Relaxed crystal structures

YSc2Rh (Pnma), relaxed in r2SCAN:
{"group": "Pnma", "cell": {"a": 6.904, "b": 8.939, "c": 6.03}, "sites": [["Y", "4c", 0.0324, 0.25, 0.124], ["Sc", "8d", 0.1735, 0.0625, 0.6652], ["Rh", "4c", 0.3867, 0.25, 0.9196]]}

YSc2Zn (Pnma), relaxed in r2SCAN:
{"group": "Pnma", "cell": {"a": 6.519, "b": 9.68, "c": 6.095}, "sites": [["Y", "4c", -0.0036, 0.25, 0.1079], ["Sc", "8d", 0.1801, 0.0417, 0.6836], ["Zn", "4c", 0.4141, 0.25, 0.9225]]}

TmSc2Bi (Cmcm), relaxed in r2SCAN:
{"group": "Cmcm", "cell": {"a": 4.398, "b": 21.419, "c": 4.426}, "sites": [["Tm", "4c", 0, 0.1911, 0.25], ["Sc", "4c", 0, 0.5559, 0.25], ["Sc", "4c", 0, 0.9457, 0.25], ["Bi", "4c", 0, 0.3375, 0.25]]}

TmSc2Bi (P4/mmm), relaxed in r2SCAN:
{"group": "P4/mmm", "cell": {"a": 4.655, "c": 4.667}, "sites": [["Bi", "1a", 0, 0, 0], ["Tm", "1c", 0.5, 0.5, 0], ["Sc", "2e", 0, 0.5, 0.5]]}

Sc2SbTe (R-3m), relaxed in r2SCAN:
{"group": "R-3m", "cell": {"a": 4.159, "c": 20.462}, "sites": [["Sb", "3a", 0, 0, 0], ["Te", "3b", 0, 0, 0.5], ["Sc", "6c", 0, 0, 0.2544]]}

Sc2BiSb (R-3m), relaxed in r2SCAN:
{"group": "R-3m", "cell": {"a": 4.203, "c": 20.614}, "sites": [["Sb", "3a", 0, 0, 0], ["Bi", "3b", 0, 0, 0.5], ["Sc", "6c", 0, 0, 0.2522]]}
